Relaxed structures from a DFT study of As on N's site next to B on Ga's site in GaN (P63mc)

They can include metastable forms and reference structures, such as a clean host or a free molecule. Learned potentials proposed many of the starting structures, and made any amorphous part.

A periodic cell (AsBGa149N149, charge +2), relaxed in DD-r2SCAN (18.4% exact exchange):
300
Lattice="15.8551 0 0 -7.9275 13.7309 0 0 0 15.4707" pbc="T T T"
Ga 0.007 1.809 0
Ga 3.186 1.813 0
Ga 9.513 1.842 0.007
Ga 12.678 1.822 0.003
Ga 1.605 4.47 0.006
Ga 7.922 4.584 0.001
Ga -3.16 7.306 0.003
Ga 3.047 7.304 0.033
Ga 6.322 7.317 0.013
Ga 9.511 7.314 -0.001
Ga 7.98 10.072 0.003
Ga -6.324 12.81 -0.001
Ga -3.177 12.849 0
Ga 0.026 12.801 0.033
Ga 3.205 12.846 0.045
Ga 6.387 12.851 0.008
Ga -0.001 7.007 0.105
Ga -1.702 10.214 0.09
Ga 5.013 10.231 0.104
B 1.839 10.411 0.238
N 1.666 10.192 1.747
N 0.007 1.821 1.942
N 3.178 1.824 1.942
N 6.342 1.844 1.94
N 9.519 1.844 1.947
N 12.694 1.835 1.944
N -1.582 4.569 1.941
N 1.592 4.557 1.948
N 4.749 4.592 1.937
N 7.926 4.585 1.943
N 11.101 4.58 1.941
N -3.161 7.322 1.943
N 3.151 7.345 1.947
N 6.338 7.33 1.947
N 9.513 7.326 1.941
N -4.739 10.065 1.936
N 7.936 10.069 1.941
N -6.331 12.809 1.941
N -3.161 12.818 1.941
N 6.355 12.816 1.945
N 0.009 7.276 2.005
N -1.576 10.09 1.975
N 4.777 10.086 1.951
N 0.003 12.837 1.961
N 3.199 12.85 1.97
Ga 0.039 9.161 2.498
Ga 3.171 9.177 2.544
Ga 1.594 0.91 2.582
Ga 4.764 0.922 2.583
Ga 7.928 0.946 2.585
Ga 14.277 0.922 2.589
Ga 11.107 0.951 2.598
Ga 0.001 3.648 2.584
Ga 3.181 3.65 2.586
Ga 6.339 3.674 2.577
Ga 9.512 3.674 2.583
Ga 12.683 3.663 2.583
Ga -1.603 6.386 2.614
Ga 1.6 6.371 2.62
Ga 4.754 6.415 2.579
Ga 7.93 6.409 2.584
Ga 11.097 6.407 2.577
Ga -3.17 9.141 2.597
Ga 6.374 9.14 2.607
Ga 9.526 9.151 2.582
Ga -4.746 11.9 2.58
Ga -1.579 11.934 2.611
Ga 4.771 11.94 2.616
Ga 7.943 11.902 2.589
Ga 1.6 11.964 2.589
N 1.59 0.913 4.523
N 4.763 0.918 4.523
N 7.93 0.93 4.523
N 11.1 0.928 4.533
N 14.271 0.915 4.528
N 0.002 3.657 4.523
N 3.177 3.659 4.524
N 6.34 3.67 4.52
N 9.512 3.669 4.524
N 12.683 3.663 4.523
N -1.589 6.404 4.539
N 1.598 6.399 4.539
N 4.757 6.416 4.516
N 7.925 6.414 4.524
N 11.096 6.41 4.517
N -3.163 9.154 4.525
N 0.031 9.167 4.453
N 3.169 9.172 4.48
N 6.345 9.158 4.53
N 9.517 9.157 4.521
N -4.75 11.9 4.519
N -1.58 11.91 4.533
N 1.593 11.909 4.514
N 4.765 11.907 4.534
N 7.931 11.9 4.527
Ga 0.006 7.33 5.131
Ga 3.178 7.333 5.144
Ga -1.569 10.071 5.132
Ga 1.592 10.081 5.148
Ga 0.005 1.827 5.161
Ga 3.175 1.829 5.16
Ga 6.342 1.841 5.162
Ga 9.513 1.843 5.167
Ga 12.688 1.836 5.168
Ga -1.584 4.567 5.161
Ga 1.59 4.563 5.163
Ga 4.757 4.582 5.16
Ga 7.926 4.582 5.16
Ga 11.098 4.58 5.159
Ga -3.178 7.32 5.158
Ga 6.342 7.323 5.167
Ga 9.513 7.325 5.159
Ga -4.754 10.073 5.157
Ga 4.76 10.076 5.155
Ga 7.935 10.072 5.169
Ga -6.336 12.816 5.16
Ga -3.173 12.822 5.162
Ga 0.003 12.835 5.153
Ga 3.18 12.831 5.162
Ga 6.353 12.82 5.174
N 0.001 1.825 7.102
N 3.172 1.829 7.102
N 6.342 1.837 7.105
N 9.513 1.834 7.109
N 12.684 1.83 7.108
N -1.587 4.566 7.097
N 1.586 4.568 7.099
N 4.755 4.583 7.104
N 7.924 4.581 7.104
N 11.096 4.577 7.102
N -3.18 7.321 7.092
N 0 7.324 7.077
N 3.175 7.329 7.082
N 6.337 7.328 7.109
N 9.509 7.324 7.102
N -4.762 10.071 7.096
N -1.583 10.071 7.079
N 1.588 10.075 7.088
N 4.758 10.074 7.094
N 7.924 10.068 7.109
N -6.341 12.813 7.102
N -3.173 12.819 7.1
N 0.001 12.829 7.087
N 3.18 12.822 7.097
N 6.342 12.813 7.113
Ga 1.588 0.913 7.734
Ga 4.758 0.919 7.736
Ga 7.926 0.923 7.742
Ga 11.098 0.92 7.742
Ga 14.27 0.916 7.74
Ga -0.001 3.655 7.732
Ga 3.174 3.658 7.735
Ga 6.34 3.667 7.74
Ga 9.51 3.666 7.738
Ga 12.68 3.66 7.736
Ga -1.595 6.399 7.702
Ga 1.593 6.403 7.703
Ga 4.752 6.41 7.74
Ga 7.924 6.41 7.738
Ga 11.092 6.406 7.734
Ga -3.177 9.151 7.707
Ga -0.004 9.151 7.705
Ga 3.179 9.151 7.712
Ga 6.338 9.157 7.744
Ga 9.512 9.153 7.737
Ga -4.756 11.9 7.734
Ga -1.581 11.911 7.712
Ga 1.586 11.922 7.705
Ga 4.755 11.9 7.744
Ga 7.93 11.9 7.74
N -1.608 6.388 9.641
N 1.598 6.393 9.648
N -3.189 9.145 9.65
N 1.584 11.932 9.639
N 1.586 0.91 9.679
N 4.758 0.917 9.68
N 7.925 0.915 9.691
N 11.094 0.912 9.69
N 14.266 0.91 9.684
N -0.004 3.653 9.675
N 3.174 3.656 9.679
N 6.336 3.666 9.686
N 9.506 3.663 9.683
N 12.675 3.654 9.68
N 4.742 6.414 9.691
N 7.917 6.411 9.684
N 11.089 6.406 9.679
N -0.01 9.146 9.657
N 3.178 9.146 9.653
N 6.327 9.159 9.698
N 9.505 9.153 9.683
N -4.755 11.897 9.679
N -1.58 11.918 9.658
N 4.746 11.893 9.701
N 7.926 11.898 9.686
Ga -0.009 7.273 10.22
Ga -1.62 10.086 10.231
Ga 1.6 10.101 10.189
Ga 0 1.823 10.308
Ga 3.171 1.826 10.308
Ga 6.34 1.835 10.316
Ga 9.51 1.835 10.316
Ga 12.681 1.827 10.312
Ga -1.593 4.563 10.3
Ga 1.584 4.562 10.297
Ga 4.75 4.58 10.316
Ga 7.922 4.579 10.314
Ga 11.093 4.575 10.311
Ga -3.177 7.317 10.293
Ga 3.154 7.327 10.311
Ga 6.333 7.321 10.316
Ga 9.506 7.32 10.311
Ga -4.763 10.067 10.304
Ga 4.739 10.063 10.327
Ga 7.923 10.069 10.313
Ga -6.34 12.813 10.31
Ga -3.171 12.82 10.303
Ga 0.007 12.817 10.317
Ga 3.161 12.818 10.323
Ga 6.341 12.813 10.312
N 1.589 10.125 12.102
N -1.592 4.557 12.248
N 1.581 4.555 12.243
N -3.171 7.319 12.249
N -0.016 7.259 12.153
N -1.623 10.087 12.177
N 0 1.814 12.254
N 3.173 1.822 12.253
N 6.346 1.834 12.265
N 9.51 1.832 12.263
N 12.678 1.818 12.259
N 4.744 4.595 12.268
N 7.92 4.582 12.26
N 11.093 4.576 12.257
N 6.322 7.325 12.267
N 9.505 7.32 12.259
N 3.126 7.354 12.291
N -4.757 10.063 12.256
N 4.702 10.054 12.319
N 7.912 10.064 12.265
N -6.339 12.806 12.258
N -3.164 12.814 12.252
N 0.023 12.801 12.291
N 3.153 12.805 12.291
N 6.337 12.804 12.262
Ga -0.007 9.143 12.498
Ga 1.589 0.908 12.886
Ga 4.76 0.916 12.883
Ga 7.93 0.916 12.897
Ga 11.09 0.917 12.892
Ga 14.267 0.912 12.882
Ga -0.006 3.643 12.88
Ga 3.17 3.65 12.882
Ga 6.335 3.671 12.89
Ga 9.506 3.666 12.889
Ga 12.674 3.651 12.881
Ga -1.593 6.386 12.863
Ga 1.554 6.372 12.873
Ga 4.727 6.428 12.895
Ga 7.916 6.409 12.889
Ga 11.094 6.405 12.884
Ga -3.166 9.148 12.862
Ga 6.326 9.15 12.877
Ga 9.51 9.148 12.877
Ga 3.055 9.192 12.86
Ga -4.75 11.897 12.881
Ga -1.583 11.899 12.871
Ga 1.59 11.862 12.928
Ga 4.752 11.907 12.883
Ga 7.931 11.897 12.885
N 1.595 0.902 14.834
N 4.77 0.921 14.828
N 7.948 0.891 14.846
N 11.089 0.903 14.84
N 14.266 0.915 14.83
N -0.009 3.626 14.831
N 3.195 3.627 14.827
N 12.66 3.636 14.828
N 6.333 3.68 14.837
N 9.505 3.667 14.836
N -1.612 6.34 14.822
N 1.595 6.263 14.826
N 7.908 6.42 14.838
N 11.102 6.413 14.834
N 4.688 6.484 14.848
As 0.398 9.118 14.766
N 9.533 9.146 14.828
N -3.111 9.152 14.826
N 6.342 9.154 14.835
N -4.737 11.892 14.832
N -1.576 11.944 14.827
N 4.768 11.921 14.84
N 7.937 11.893 14.837
N 2.433 9.241 14.892
N 1.662 11.751 14.991
Ga 6.35 1.837 15.468
Ga -1.61 4.51 15.468
Ga 4.74 4.595 15.466
Ga 11.093 4.577 15.468
Ga -4.746 10.066 15.466

A periodic cell (AsBGa149N149, charge +1, net moment 1 μB), relaxed in DD-r2SCAN (18.4% exact exchange):
300
Lattice="15.8551 0 0 -7.9275 13.7309 0 0 0 15.4707" pbc="T T T"
Ga 0.001 1.825 0
Ga 3.173 1.833 0.001
Ga 9.511 1.823 0.004
Ga 12.678 1.816 0
Ga -1.607 4.53 0
Ga 1.614 4.521 0.004
Ga 7.925 4.577 0
Ga -3.173 7.323 0.005
Ga 6.333 7.327 0.004
Ga 3.121 7.371 0.021
Ga -4.809 10.076 0
Ga 4.776 10.109 0.02
Ga 7.91 10.073 0
Ga 0.016 12.749 0.021
Ga -6.347 12.82 0
Ga 3.214 12.814 0.02
Ga 6.362 12.828 0.004
Ga -3.206 12.87 0.004
Ga 0.022 7.067 0.1
Ga -1.797 10.218 0.101
B 1.951 10.282 0.15
N 1.681 10.126 1.687
N 0.001 1.83 1.944
N 3.171 1.832 1.945
N 6.345 1.83 1.94
N 9.516 1.832 1.945
N 12.686 1.83 1.942
N -1.588 4.571 1.944
N 1.591 4.566 1.948
N 4.757 4.581 1.94
N 7.928 4.578 1.944
N 11.098 4.576 1.942
N -3.169 7.325 1.948
N 6.343 7.326 1.945
N 9.511 7.324 1.942
N -4.764 10.071 1.944
N 4.777 10.081 1.949
N 7.927 10.073 1.942
N -6.343 12.818 1.944
N -3.178 12.828 1.948
N 3.191 12.829 1.949
N 6.351 12.821 1.945
N 0.008 7.275 2.009
N 3.165 7.329 1.951
N -1.624 10.101 2.009
N 0.001 12.81 1.951
Ga 0.013 9.162 2.478
Ga 3.19 9.16 2.544
Ga 1.6 11.915 2.544
Ga 1.587 0.917 2.581
Ga 4.755 0.926 2.585
Ga 7.93 0.922 2.576
Ga 11.102 0.929 2.586
Ga 14.273 0.92 2.583
Ga 0.001 3.657 2.582
Ga 3.179 3.657 2.585
Ga 6.343 3.663 2.576
Ga 9.511 3.664 2.58
Ga 12.679 3.658 2.581
Ga -1.606 6.391 2.609
Ga 1.607 6.382 2.614
Ga 4.763 6.408 2.576
Ga 7.928 6.407 2.58
Ga 11.093 6.405 2.577
Ga -3.197 9.146 2.609
Ga 6.354 9.151 2.586
Ga 9.507 9.153 2.581
Ga -4.761 11.904 2.582
Ga -1.598 11.933 2.614
Ga 4.774 11.911 2.59
Ga 7.932 11.902 2.583
N 0.023 9.168 4.444
N 1.587 0.917 4.524
N 4.758 0.92 4.526
N 7.93 0.919 4.517
N 11.098 0.918 4.524
N 14.27 0.917 4.525
N 0.001 3.662 4.524
N 3.175 3.662 4.526
N 6.342 3.662 4.521
N 9.512 3.662 4.524
N 12.682 3.66 4.523
N -1.592 6.406 4.539
N 1.596 6.401 4.539
N 4.76 6.41 4.517
N 7.926 6.408 4.524
N 11.094 6.406 4.52
N -3.177 9.151 4.539
N 3.166 9.164 4.485
N 6.343 9.153 4.524
N 9.51 9.154 4.523
N -4.757 11.902 4.524
N -1.587 11.914 4.539
N 1.591 11.892 4.485
N 4.763 11.905 4.523
N 7.928 11.901 4.525
Ga 0.005 7.333 5.127
Ga 3.18 7.328 5.144
Ga -1.576 10.07 5.127
Ga 1.588 10.072 5.14
Ga 4.759 10.073 5.145
Ga 0.008 12.822 5.144
Ga 3.175 12.817 5.145
Ga 0.001 1.831 5.159
Ga 3.172 1.832 5.161
Ga 6.344 1.833 5.16
Ga 9.513 1.834 5.161
Ga 12.684 1.831 5.162
Ga -1.586 4.57 5.161
Ga 1.588 4.568 5.165
Ga 4.759 4.579 5.16
Ga 7.927 4.577 5.159
Ga 11.096 4.576 5.159
Ga -3.182 7.318 5.163
Ga 6.343 7.323 5.161
Ga 9.51 7.323 5.159
Ga -4.764 10.074 5.161
Ga 7.927 10.071 5.162
Ga -6.342 12.818 5.159
Ga -3.178 12.823 5.165
Ga 6.347 12.819 5.163
N 0 1.83 7.102
N 3.172 1.832 7.104
N 6.345 1.831 7.105
N 9.512 1.83 7.105
N 12.682 1.829 7.104
N -1.587 4.57 7.1
N 1.586 4.573 7.103
N 4.758 4.58 7.105
N 7.926 4.577 7.103
N 11.096 4.576 7.102
N -3.179 7.319 7.097
N 0.001 7.327 7.078
N 3.178 7.326 7.083
N 6.34 7.325 7.105
N 9.51 7.323 7.102
N -4.764 10.073 7.1
N -1.583 10.07 7.078
N 1.588 10.072 7.083
N 4.759 10.073 7.087
N 7.925 10.07 7.104
N -6.343 12.817 7.102
N -3.175 12.82 7.103
N 0.005 12.822 7.083
N 3.175 12.817 7.087
N 6.341 12.816 7.106
Ga 1.586 0.916 7.736
Ga 4.757 0.919 7.738
Ga 7.928 0.915 7.74
Ga 11.098 0.914 7.736
Ga 14.27 0.916 7.737
Ga 0 3.66 7.736
Ga 3.174 3.662 7.738
Ga 6.342 3.662 7.739
Ga 9.511 3.661 7.737
Ga 12.681 3.66 7.736
Ga -1.591 6.404 7.709
Ga 1.594 6.409 7.711
Ga 4.755 6.41 7.74
Ga 7.925 6.408 7.737
Ga 11.093 6.405 7.737
Ga -3.178 9.153 7.71
Ga -0.002 9.154 7.711
Ga 3.182 9.151 7.71
Ga 6.339 9.156 7.736
Ga 9.509 9.153 7.737
Ga -4.759 11.902 7.736
Ga -1.581 11.908 7.711
Ga 1.588 11.912 7.71
Ga 4.755 11.9 7.734
Ga 7.928 11.901 7.737
N 3.188 9.148 9.647
N 1.588 11.92 9.647
N 1.585 0.916 9.679
N 4.757 0.919 9.681
N 7.927 0.907 9.69
N 11.097 0.91 9.685
N 14.269 0.916 9.681
N -0.001 3.662 9.679
N 3.174 3.662 9.681
N 6.34 3.661 9.685
N 9.51 3.659 9.682
N 12.679 3.657 9.681
N -1.6 6.397 9.652
N 1.602 6.404 9.657
N 4.749 6.413 9.69
N 7.923 6.408 9.682
N 11.093 6.406 9.682
N -3.188 9.148 9.652
N -0.003 9.153 9.663
N 6.336 9.157 9.685
N 9.506 9.153 9.681
N -4.757 11.901 9.679
N -1.581 11.918 9.657
N 4.751 11.898 9.686
N 7.927 11.901 9.681
Ga -0.003 7.289 10.241
Ga -1.617 10.085 10.241
Ga 1.615 10.087 10.218
Ga 0 1.831 10.312
Ga 3.17 1.831 10.311
Ga 6.344 1.83 10.318
Ga 9.511 1.829 10.315
Ga 12.682 1.828 10.312
Ga -1.59 4.571 10.306
Ga 1.588 4.575 10.305
Ga 4.756 4.58 10.318
Ga 7.926 4.577 10.315
Ga 11.094 4.575 10.313
Ga -3.174 7.322 10.301
Ga 3.167 7.336 10.322
Ga 6.339 7.324 10.315
Ga 9.508 7.322 10.313
Ga -4.765 10.07 10.306
Ga 4.752 10.068 10.321
Ga 7.923 10.071 10.312
Ga -6.343 12.817 10.312
Ga -3.173 12.82 10.305
Ga 0.008 12.807 10.322
Ga 3.167 12.814 10.321
Ga 6.342 12.816 10.309
N 1.624 10.093 12.136
N -0.005 7.28 12.178
N -1.626 10.088 12.179
N 0 1.83 12.257
N 3.171 1.832 12.254
N 6.35 1.824 12.266
N 9.51 1.825 12.262
N 12.678 1.822 12.259
N -1.591 4.57 12.254
N 1.587 4.576 12.251
N 4.754 4.589 12.266
N 7.925 4.577 12.26
N 11.094 4.575 12.259
N -3.17 7.324 12.254
N 6.335 7.325 12.262
N 9.509 7.322 12.259
N 3.154 7.361 12.294
N -4.766 10.07 12.254
N 4.738 10.068 12.282
N 7.917 10.07 12.259
N -6.343 12.817 12.257
N -3.172 12.818 12.252
N 0.024 12.784 12.294
N 3.159 12.801 12.282
N 6.343 12.817 12.255
Ga 0.009 9.16 12.556
Ga 1.586 0.917 12.889
Ga 4.755 0.919 12.886
Ga 7.934 0.899 12.899
Ga 11.093 0.909 12.889
Ga 14.27 0.917 12.888
Ga 0 3.66 12.886
Ga 3.172 3.66 12.886
Ga 6.341 3.662 12.893
Ga 9.509 3.659 12.891
Ga 12.677 3.655 12.885
Ga -1.587 6.402 12.875
Ga 1.576 6.402 12.886
Ga 4.745 6.423 12.899
Ga 7.922 6.407 12.891
Ga 11.096 6.407 12.889
Ga -3.178 9.157 12.875
Ga 3.128 9.2 12.922
Ga 6.333 9.154 12.889
Ga 9.503 9.153 12.885
Ga 1.604 11.841 12.922
Ga -4.759 11.902 12.886
Ga -1.596 11.897 12.886
Ga 4.765 11.906 12.891
Ga 7.928 11.901 12.888
N 1.587 0.917 14.836
N 4.753 0.941 14.829
N 7.951 0.86 14.847
N 11.086 0.889 14.836
N 14.269 0.917 14.834
N 3.19 3.647 14.829
N 12.665 3.639 14.831
N 0.001 3.654 14.836
N 6.341 3.662 14.839
N 9.507 3.652 14.837
N 1.625 6.333 14.835
N -1.605 6.364 14.832
N 7.915 6.409 14.837
N 11.097 6.408 14.837
N 4.719 6.457 14.847
N 9.483 9.15 14.831
N -3.219 9.16 14.832
As 0.141 9.236 14.845
N 6.312 9.157 14.836
N -4.763 11.906 14.836
N 4.779 11.914 14.837
N 7.928 11.9 14.834
N -1.631 11.973 14.835
N 3.01 9.342 14.954
N 1.667 11.669 14.954
Ga 6.353 1.82 15.467
Ga 4.752 4.593 15.467
Ga 11.09 4.573 15.469
Ga 9.505 7.319 15.469

A periodic cell (AsBGa149N149), relaxed in DD-r2SCAN (18.4% exact exchange):
300
Lattice="15.8551 0 0 -7.9275 13.7309 0 0 0 15.4707" pbc="T T T"
Ga 0.003 1.828 0
Ga 3.176 1.834 0.001
Ga 9.514 1.817 0.002
Ga 12.677 1.813 0.001
Ga -1.608 4.532 0
Ga 1.611 4.533 0.003
Ga 7.924 4.575 0.001
Ga -3.173 7.322 0
Ga 6.33 7.332 0.002
Ga 3.117 7.393 0.01
Ga -4.807 10.073 0
Ga 4.759 10.106 0.017
Ga 7.908 10.073 0.001
Ga 0.033 12.734 0.01
Ga -6.344 12.82 0
Ga 3.203 12.8 0.017
Ga 6.362 12.827 0.004
Ga -3.197 12.86 0.003
Ga 0.003 7.106 0.078
Ga -1.773 10.181 0.078
B 1.83 10.211 0.096
N 1.675 10.121 1.731
N 0.005 1.832 1.945
N 3.174 1.833 1.946
N 6.348 1.83 1.941
N 9.518 1.831 1.946
N 12.689 1.832 1.945
N -1.588 4.57 1.946
N 1.593 4.567 1.948
N 4.758 4.583 1.941
N 7.929 4.578 1.945
N 11.097 4.575 1.943
N -3.171 7.324 1.947
N 3.167 7.334 1.948
N 6.345 7.328 1.946
N 9.51 7.324 1.943
N -4.765 10.071 1.946
N 7.931 10.074 1.945
N -6.339 12.82 1.945
N -3.176 12.828 1.948
N 0.007 12.807 1.948
N 6.358 12.825 1.948
N 0.003 7.275 2.004
N -1.626 10.097 2.004
N 4.787 10.085 1.955
N 3.199 12.834 1.955
Ga 0.035 9.175 2.464
Ga 3.184 9.179 2.537
Ga 1.613 11.9 2.537
Ga 1.589 0.918 2.58
Ga 4.759 0.924 2.583
Ga 7.934 0.913 2.571
Ga 11.105 0.925 2.584
Ga 14.275 0.921 2.583
Ga 0.002 3.661 2.58
Ga 3.179 3.66 2.583
Ga 6.343 3.663 2.575
Ga 9.512 3.661 2.579
Ga 12.681 3.659 2.581
Ga -1.601 6.395 2.603
Ga 1.604 6.392 2.602
Ga 4.757 6.415 2.571
Ga 7.926 6.408 2.579
Ga 11.094 6.406 2.574
Ga -3.19 9.148 2.603
Ga 6.353 9.156 2.584
Ga 9.509 9.154 2.581
Ga -4.756 11.903 2.58
Ga -1.59 11.925 2.602
Ga 4.777 11.912 2.587
Ga 7.935 11.903 2.583
N 0.022 9.167 4.447
N 1.589 0.918 4.525
N 4.759 0.92 4.526
N 7.931 0.919 4.516
N 11.1 0.92 4.526
N 14.272 0.919 4.527
N 0.002 3.662 4.524
N 3.176 3.662 4.526
N 6.343 3.662 4.522
N 9.512 3.662 4.524
N 12.683 3.661 4.525
N -1.593 6.405 4.537
N 1.597 6.402 4.534
N 4.761 6.41 4.516
N 7.927 6.408 4.524
N 11.094 6.405 4.52
N -3.177 9.15 4.537
N 3.171 9.164 4.489
N 6.347 9.153 4.526
N 9.511 9.154 4.525
N -4.755 11.902 4.524
N -1.585 11.914 4.534
N 1.594 11.896 4.489
N 4.767 11.906 4.526
N 7.931 11.901 4.527
Ga 0.005 7.336 5.121
Ga 3.179 7.332 5.14
Ga -1.572 10.068 5.121
Ga 1.59 10.072 5.134
Ga 4.759 10.074 5.143
Ga 0.011 12.819 5.14
Ga 3.176 12.816 5.143
Ga 0.003 1.832 5.159
Ga 3.174 1.833 5.16
Ga 6.347 1.832 5.158
Ga 9.514 1.832 5.159
Ga 12.685 1.831 5.162
Ga -1.585 4.572 5.159
Ga 1.589 4.573 5.161
Ga 4.76 4.581 5.158
Ga 7.927 4.577 5.158
Ga 11.097 4.576 5.158
Ga -3.18 7.318 5.159
Ga 6.343 7.324 5.159
Ga 9.511 7.323 5.158
Ga -4.761 10.073 5.159
Ga 7.928 10.071 5.162
Ga -6.34 12.818 5.159
Ga -3.173 12.821 5.161
Ga 6.348 12.819 5.163
N 0.001 1.831 7.103
N 3.173 1.832 7.104
N 6.345 1.831 7.104
N 9.513 1.829 7.105
N 12.684 1.829 7.105
N -1.586 4.569 7.099
N 1.587 4.573 7.101
N 4.758 4.58 7.104
N 7.927 4.577 7.104
N 11.096 4.575 7.103
N -3.18 7.319 7.096
N 0.001 7.326 7.075
N 3.178 7.326 7.082
N 6.34 7.324 7.105
N 9.51 7.323 7.103
N -4.764 10.073 7.099
N -1.583 10.07 7.075
N 1.589 10.072 7.08
N 4.76 10.073 7.088
N 7.926 10.07 7.105
N -6.342 12.817 7.103
N -3.174 12.819 7.101
N 0.006 12.821 7.082
N 3.176 12.817 7.088
N 6.343 12.816 7.107
Ga 1.587 0.917 7.736
Ga 4.759 0.918 7.737
Ga 7.929 0.912 7.74
Ga 11.099 0.912 7.737
Ga 14.271 0.916 7.738
Ga 0.001 3.661 7.735
Ga 3.174 3.663 7.737
Ga 6.342 3.662 7.739
Ga 9.511 3.66 7.738
Ga 12.682 3.66 7.737
Ga -1.589 6.405 7.708
Ga 1.593 6.41 7.71
Ga 4.754 6.411 7.74
Ga 7.925 6.408 7.738
Ga 11.094 6.405 7.737
Ga -3.176 9.153 7.708
Ga 0 9.154 7.708
Ga 3.18 9.152 7.711
Ga 6.339 9.156 7.737
Ga 9.51 9.153 7.737
Ga -4.757 11.902 7.735
Ga -1.58 11.906 7.71
Ga 1.588 11.909 7.71
Ga 4.755 11.9 7.735
Ga 7.929 11.901 7.738
N -1.601 6.397 9.649
N -3.189 9.147 9.649
N 3.186 9.148 9.647
N 1.588 11.917 9.647
N 1.586 0.916 9.68
N 4.758 0.918 9.681
N 7.928 0.907 9.689
N 11.097 0.909 9.685
N 14.269 0.916 9.681
N 0 3.662 9.678
N 3.174 3.662 9.681
N 6.34 3.661 9.685
N 9.509 3.658 9.683
N 12.679 3.657 9.681
N 1.601 6.404 9.655
N 4.749 6.413 9.689
N 7.922 6.407 9.683
N 11.092 6.405 9.681
N -0.003 9.153 9.656
N 6.336 9.157 9.685
N 9.506 9.152 9.681
N -4.757 11.9 9.678
N -1.581 11.916 9.655
N 4.752 11.898 9.685
N 7.927 11.901 9.681
Ga -0.003 7.294 10.246
Ga -1.613 10.082 10.246
Ga 1.61 10.084 10.234
Ga 0 1.831 10.313
Ga 3.171 1.832 10.312
Ga 6.345 1.828 10.319
Ga 9.512 1.826 10.318
Ga 12.682 1.826 10.315
Ga -1.59 4.573 10.307
Ga 1.587 4.578 10.307
Ga 4.755 4.581 10.319
Ga 7.925 4.576 10.316
Ga 11.095 4.574 10.315
Ga -3.174 7.322 10.302
Ga 3.165 7.338 10.325
Ga 6.337 7.325 10.318
Ga 9.508 7.322 10.315
Ga -4.763 10.068 10.307
Ga 4.749 10.067 10.326
Ga 7.922 10.07 10.315
Ga -6.342 12.816 10.313
Ga -3.17 12.817 10.307
Ga 0.009 12.804 10.325
Ga 3.165 12.81 10.326
Ga 6.341 12.815 10.313
N 1.618 10.089 12.145
N -0.009 7.277 12.174
N -1.631 10.085 12.174
N 0.001 1.83 12.257
N 3.172 1.832 12.255
N 6.35 1.824 12.266
N 9.511 1.823 12.263
N 12.679 1.821 12.259
N -1.592 4.567 12.253
N 1.586 4.576 12.251
N 4.755 4.588 12.266
N 7.925 4.576 12.261
N 11.094 4.574 12.26
N -3.173 7.322 12.253
N 6.334 7.326 12.263
N 9.507 7.321 12.26
N 3.154 7.358 12.289
N -4.769 10.069 12.253
N 4.737 10.067 12.28
N 7.916 10.07 12.259
N -6.343 12.817 12.257
N -3.172 12.818 12.251
N 0.022 12.784 12.289
N 3.159 12.801 12.28
N 6.343 12.817 12.256
Ga -0.002 9.153 12.61
Ga 1.587 0.917 12.891
Ga 4.757 0.916 12.888
Ga 7.934 0.894 12.902
Ga 11.094 0.904 12.895
Ga 14.27 0.916 12.891
Ga 0 3.661 12.888
Ga 3.171 3.662 12.888
Ga 6.34 3.661 12.895
Ga 9.508 3.656 12.893
Ga 12.678 3.653 12.888
Ga -1.587 6.401 12.88
Ga 1.572 6.407 12.889
Ga 4.741 6.424 12.902
Ga 7.92 6.407 12.893
Ga 11.095 6.406 12.891
Ga -3.178 9.157 12.88
Ga 3.125 9.199 12.943
Ga 6.33 9.156 12.895
Ga 9.502 9.153 12.888
Ga 1.601 11.838 12.943
Ga -4.757 11.901 12.888
Ga -1.593 11.89 12.889
Ga 4.763 11.904 12.899
Ga 7.928 11.901 12.891
N 1.589 0.918 14.837
N 4.753 0.938 14.831
N 7.949 0.861 14.848
N 11.092 0.893 14.84
N 14.274 0.92 14.836
N 3.189 3.648 14.831
N 12.664 3.636 14.833
N 0.001 3.654 14.836
N 6.34 3.661 14.84
N 9.505 3.65 14.838
N 1.618 6.338 14.834
N -1.616 6.351 14.831
N 7.914 6.407 14.838
N 11.091 6.404 14.838
N 4.72 6.454 14.848
N 9.48 9.15 14.833
N -3.236 9.156 14.831
N 6.319 9.16 14.84
N -4.763 11.906 14.836
N 4.791 11.921 14.84
N 7.933 11.902 14.836
N -1.63 11.964 14.834
As 0.19 9.264 14.872
N 3.058 9.333 14.949
N 1.684 11.713 14.949
Ga 6.356 1.816 15.467
Ga 4.75 4.597 15.467
Ga 11.091 4.57 15.469
Ga 9.503 7.32 15.469
